Relaxed structures: Pa-3 PtP2(100) on P63/mmc MoSe2(0001)

3 cells of PtP2(100) on 10 of MoSe2(0001), with [010] along [1-100]; the film is strained by +0.4% and −3.4% in the plane and +0.8% along its normal. The learned potential PET-MAD placed the film on the substrate, for up to three pairs of terminations. DFT then relaxed up to 6 Å on each side of the interface, with the rest of the substrate held and the rest of the film rigid, and the same atoms of each slab alone.

The interface (40 Mo, 96 P, 48 Pt and 80 Se atoms), relaxed in r2SCAN+rVV10:
264
Lattice="0 5.733 0 -16.5498 0 0 0 0 60.48" pbc="T T F"
Se -14.89 0.955 6.674
Se -11.58 0.955 6.674
Se -8.27 0.955 6.674
Se -4.96 0.955 6.674
Se -1.65 0.955 6.674
Se -16.545 3.822 6.674
Se -13.235 3.822 6.674
Se -9.925 3.822 6.674
Se -6.615 3.822 6.674
Se -3.305 3.822 6.674
Mo -16.547 1.91 8.328
Mo -13.237 1.91 8.328
Mo -9.927 1.91 8.328
Mo -6.617 1.91 8.328
Mo -3.307 1.91 8.328
Mo -14.892 4.777 8.328
Mo -11.582 4.777 8.328
Mo -8.272 4.777 8.328
Mo -4.962 4.777 8.328
Mo -1.652 4.777 8.328
Se -14.892 0.954 9.977
Se -11.582 0.954 9.977
Se -8.273 0.954 9.977
Se -4.963 0.954 9.977
Se -1.653 0.954 9.977
Se -16.547 3.821 9.977
Se -13.237 3.821 9.977
Se -9.928 3.821 9.977
Se -6.617 3.821 9.977
Se -3.308 3.821 9.977
Se -13.24 1.911 13.262
Se -9.93 1.911 13.262
Se -6.62 1.911 13.262
Se -3.31 1.911 13.262
Se 0 1.911 13.262
Se -14.895 4.777 13.262
Se -11.585 4.777 13.262
Se -8.275 4.777 13.262
Se -4.965 4.777 13.262
Se -1.655 4.777 13.262
Mo -14.895 0.956 14.922
Mo -11.585 0.956 14.922
Mo -8.275 0.956 14.922
Mo -4.965 0.956 14.922
Mo -1.655 0.956 14.922
Mo -13.24 3.822 14.922
Mo -9.93 3.822 14.922
Mo -6.62 3.822 14.922
Mo -3.31 3.822 14.922
Mo 0 3.822 14.922
Se -13.24 1.911 16.581
Se -9.93 1.911 16.581
Se -6.62 1.911 16.581
Se -3.31 1.911 16.581
Se 0 1.911 16.581
Se -14.895 4.777 16.581
Se -11.585 4.777 16.581
Se -8.275 4.777 16.581
Se -4.965 4.777 16.581
Se -1.655 4.777 16.581
Se -14.895 0.956 19.825
Se -11.585 0.956 19.825
Se -8.275 0.956 19.825
Se -4.965 0.956 19.825
Se -1.655 0.956 19.825
Se -13.24 3.822 19.825
Se -9.93 3.822 19.825
Se -6.62 3.822 19.825
Se -3.31 3.822 19.825
Se 0 3.822 19.825
Mo -13.24 1.911 21.485
Mo -9.93 1.911 21.485
Mo -6.62 1.911 21.485
Mo -3.31 1.911 21.485
Mo 0 1.911 21.485
Mo -14.895 4.777 21.485
Mo -11.585 4.777 21.485
Mo -8.275 4.777 21.485
Mo -4.965 4.777 21.485
Mo -1.655 4.777 21.485
Se -14.895 0.956 23.144
Se -11.585 0.956 23.144
Se -8.275 0.956 23.144
Se -4.965 0.956 23.144
Se -1.655 0.956 23.144
Se -13.24 3.822 23.144
Se -9.93 3.822 23.144
Se -6.62 3.822 23.144
Se -3.31 3.822 23.144
Se 0 3.822 23.144
Se -13.243 1.92 26.302
Se -9.942 1.914 26.299
Se -6.632 1.895 26.28
Se -3.321 1.92 26.3
Se -0.013 1.909 26.289
Se -14.902 4.778 26.293
Se -11.592 4.79 26.305
Se -8.291 4.772 26.281
Se -4.969 4.781 26.285
Se -1.674 4.785 26.294
Mo -8.285 0.949 27.944
Mo -14.906 0.962 27.945
Mo -4.979 0.957 27.947
Mo -6.629 3.808 27.92
Mo -0.02 3.817 27.939
Mo -11.59 0.971 27.961
Mo -1.667 0.964 27.95
Mo -13.245 3.826 27.957
Mo -9.934 3.82 27.953
Mo -3.326 3.827 27.956
Se -13.256 1.918 29.625
Se -9.925 1.911 29.628
Se -6.635 1.904 29.603
Se -3.33 1.918 29.625
Se -0.007 1.906 29.611
Se -14.92 4.779 29.572
Se -11.583 4.797 29.604
Se -8.259 4.759 29.576
Se -5 4.782 29.588
Se -1.667 4.785 29.592
P -12.034 3.595 32.609
P -6.506 3.627 32.601
P -0.981 3.609 32.635
P -9.283 5.135 32.61
P -3.73 5.108 32.621
P -14.758 5.102 32.683
Pt -7.185 0.038 33.342
Pt -9.945 2.968 33.341
Pt -4.422 2.959 33.342
Pt -12.688 0.033 33.365
Pt -1.66 0.032 33.368
Pt -15.451 2.953 33.368
P -16.032 0.696 33.831
P -10.512 0.7 33.819
P -5 0.688 33.804
P -13.264 2.293 33.827
P -7.757 2.311 33.795
P -2.24 2.3 33.823
P -16.119 3.563 35.474
P -10.599 3.567 35.454
P -5.085 3.563 35.454
P -13.356 5.151 35.472
P -7.841 5.159 35.453
P -2.327 5.154 35.47
Pt -15.522 0.069 36.109
Pt -10.002 0.072 36.099
Pt -4.488 0.069 36.094
Pt -12.76 2.918 36.105
Pt -7.245 2.921 36.09
Pt -1.732 2.918 36.105
P -12.167 0.705 36.746
P -6.656 0.705 36.74
P -1.139 0.705 36.749
P -14.926 2.282 36.75
P -9.411 2.286 36.74
P -3.899 2.283 36.743
P -12.183 3.565 38.339
P -6.667 3.565 38.339
P -1.15 3.565 38.339
P -14.943 5.158 38.338
P -9.426 5.158 38.338
P -3.91 5.158 38.338
Pt -12.774 0.061 38.982
Pt -7.257 0.061 38.982
Pt -1.74 0.061 38.982
Pt -15.531 2.926 38.983
Pt -10.014 2.926 38.983
Pt -4.498 2.926 38.983
P -16.12 0.693 39.624
P -10.603 0.693 39.624
P -5.086 0.693 39.624
P -13.363 2.291 39.625
P -7.846 2.291 39.625
P -2.33 2.291 39.625
P -16.12 3.56 41.216
P -10.603 3.56 41.216
P -5.086 3.56 41.216
P -13.364 5.156 41.216
P -7.848 5.156 41.216
P -2.331 5.156 41.216
Pt -15.534 0.059 41.858
Pt -10.017 0.059 41.858
Pt -4.5 0.059 41.858
Pt -12.772 2.925 41.861
Pt -7.256 2.925 41.861
Pt -1.739 2.925 41.861
P -12.184 0.696 42.503
P -6.668 0.696 42.503
P -1.151 0.696 42.503
P -14.943 2.292 42.505
P -9.427 2.292 42.505
P -3.91 2.292 42.505
P -12.183 3.565 44.095
P -6.667 3.565 44.095
P -1.15 3.565 44.095
P -14.943 5.158 44.093
P -9.426 5.158 44.093
P -3.91 5.158 44.093
Pt -12.774 0.061 44.738
Pt -7.257 0.061 44.738
Pt -1.74 0.061 44.738
Pt -15.531 2.926 44.738
Pt -10.014 2.926 44.738
Pt -4.498 2.926 44.738
P -16.12 0.693 45.38
P -10.603 0.693 45.38
P -5.086 0.693 45.38
P -13.363 2.291 45.381
P -7.846 2.291 45.381
P -2.33 2.291 45.381
P -16.12 3.56 46.971
P -10.603 3.56 46.971
P -5.086 3.56 46.971
P -13.364 5.156 46.972
P -7.848 5.156 46.972
P -2.331 5.156 46.972
Pt -15.534 0.059 47.614
Pt -10.017 0.059 47.614
Pt -4.5 0.059 47.614
Pt -12.772 2.925 47.617
Pt -7.256 2.925 47.617
Pt -1.739 2.925 47.617
P -12.184 0.696 48.259
P -6.668 0.696 48.259
P -1.151 0.696 48.259
P -14.943 2.292 48.261
P -9.427 2.292 48.261
P -3.91 2.292 48.261
P -14.939 5.145 49.848
P -9.423 5.145 49.848
P -3.906 5.145 49.848
P -12.183 3.575 49.851
P -6.667 3.575 49.851
P -1.15 3.575 49.851
Pt -12.783 0.056 50.474
Pt -7.266 0.056 50.474
Pt -1.75 0.056 50.474
Pt -15.542 2.932 50.474
Pt -10.025 2.932 50.474
Pt -4.509 2.932 50.474
P -16.136 0.704 51.108
P -10.62 0.704 51.108
P -5.103 0.704 51.108
P -13.378 2.284 51.112
P -7.862 2.284 51.112
P -2.345 2.284 51.112
P -16.123 3.569 52.795
P -10.607 3.569 52.795
P -5.09 3.569 52.795
P -13.368 5.16 52.794
P -7.851 5.16 52.794
P -2.335 5.16 52.794
Pt -15.554 0.107 53.262
Pt -10.037 0.107 53.262
Pt -4.521 0.107 53.262
Pt -12.791 2.888 53.265
Pt -7.274 2.888 53.265
Pt -1.758 2.888 53.265
P -12.136 0.756 53.986
P -6.619 0.756 53.986
P -1.103 0.756 53.986
P -14.892 2.239 53.984
P -9.376 2.239 53.984
P -3.859 2.239 53.984

The strained slab of Pa-3 PtP2(100) alone (96 P and 48 Pt atoms), relaxed in r2SCAN+rVV10:
144
Lattice="0 5.733 0 -16.5498 0 0 0 0 34.56" pbc="T T F"
P -12.004 3.586 6.569
P -6.487 3.586 6.569
P -0.971 3.586 6.569
P -14.762 5.117 6.569
P -9.246 5.117 6.569
P -3.729 5.117 6.569
Pt -12.678 0.018 7.335
Pt -7.161 0.018 7.335
Pt -1.645 0.018 7.335
Pt -15.436 2.952 7.335
Pt -9.919 2.952 7.335
Pt -4.403 2.952 7.335
P -16.001 0.67 7.801
P -10.484 0.67 7.801
P -4.967 0.67 7.801
P -13.242 2.3 7.801
P -7.726 2.3 7.801
P -2.209 2.3 7.801
P -16.073 3.552 9.442
P -10.556 3.552 9.442
P -5.04 3.552 9.442
P -13.315 5.15 9.442
P -7.798 5.15 9.442
P -2.281 5.15 9.442
Pt -15.475 0.058 10.081
Pt -9.959 0.058 10.081
Pt -4.442 0.058 10.081
Pt -12.717 2.911 10.082
Pt -7.2 2.911 10.082
Pt -1.683 2.911 10.082
P -12.124 0.696 10.727
P -6.608 0.696 10.727
P -1.091 0.696 10.727
P -14.882 2.273 10.727
P -9.366 2.273 10.727
P -3.849 2.273 10.727
P -12.133 3.555 12.321
P -6.617 3.555 12.321
P -1.1 3.555 12.321
P -14.893 5.148 12.319
P -9.376 5.148 12.319
P -3.86 5.148 12.319
Pt -12.723 0.05 12.964
Pt -7.207 0.05 12.964
Pt -1.69 0.05 12.964
Pt -15.481 2.915 12.964
Pt -9.964 2.915 12.964
Pt -4.448 2.915 12.964
P -16.07 0.683 13.606
P -10.553 0.683 13.606
P -5.036 0.683 13.606
P -13.313 2.28 13.607
P -7.796 2.28 13.607
P -2.28 2.28 13.607
P -16.07 3.549 15.197
P -10.553 3.549 15.197
P -5.036 3.549 15.197
P -13.314 5.145 15.198
P -7.797 5.145 15.198
P -2.281 5.145 15.198
Pt -15.484 0.049 15.84
Pt -9.967 0.049 15.84
Pt -4.45 0.049 15.84
Pt -12.722 2.915 15.843
Pt -7.205 2.915 15.843
Pt -1.689 2.915 15.843
P -12.134 0.685 16.485
P -6.617 0.685 16.485
P -1.101 0.685 16.485
P -14.893 2.282 16.487
P -9.376 2.282 16.487
P -3.86 2.282 16.487
P -12.133 3.555 18.077
P -6.617 3.555 18.077
P -1.1 3.555 18.077
P -14.893 5.148 18.075
P -9.376 5.148 18.075
P -3.86 5.148 18.075
Pt -12.723 0.05 18.72
Pt -7.207 0.05 18.72
Pt -1.69 0.05 18.72
Pt -15.481 2.915 18.72
Pt -9.964 2.915 18.72
Pt -4.448 2.915 18.72
P -16.07 0.683 19.361
P -10.553 0.683 19.361
P -5.036 0.683 19.361
P -13.313 2.28 19.363
P -7.796 2.28 19.363
P -2.28 2.28 19.363
P -16.07 3.549 20.953
P -10.553 3.549 20.953
P -5.036 3.549 20.953
P -13.314 5.145 20.954
P -7.797 5.145 20.954
P -2.281 5.145 20.954
Pt -15.484 0.049 21.596
Pt -9.967 0.049 21.596
Pt -4.45 0.049 21.596
Pt -12.722 2.915 21.598
Pt -7.205 2.915 21.598
Pt -1.689 2.915 21.598
P -12.134 0.685 22.241
P -6.617 0.685 22.241
P -1.101 0.685 22.241
P -14.893 2.282 22.242
P -9.376 2.282 22.242
P -3.86 2.282 22.242
P -12.133 3.565 23.833
P -6.617 3.565 23.833
P -1.1 3.565 23.833
P -14.889 5.135 23.83
P -9.373 5.135 23.83
P -3.856 5.135 23.83
Pt -12.733 0.045 24.455
Pt -7.216 0.045 24.455
Pt -1.7 0.045 24.455
Pt -15.492 2.921 24.456
Pt -9.975 2.921 24.456
Pt -4.459 2.921 24.456
P -16.086 0.693 25.09
P -10.569 0.693 25.09
P -5.053 0.693 25.09
P -13.328 2.273 25.093
P -7.812 2.273 25.093
P -2.295 2.273 25.093
P -16.073 3.558 26.776
P -10.557 3.558 26.776
P -5.04 3.558 26.776
P -13.318 5.149 26.776
P -7.801 5.149 26.776
P -2.285 5.149 26.776
Pt -15.504 0.096 27.244
Pt -9.987 0.096 27.244
Pt -4.47 0.096 27.244
Pt -12.741 2.877 27.246
Pt -7.224 2.877 27.246
Pt -1.707 2.877 27.246
P -12.086 0.745 27.968
P -6.569 0.745 27.968
P -1.053 0.745 27.968
P -14.842 2.229 27.965
P -9.325 2.229 27.965
P -3.809 2.229 27.965
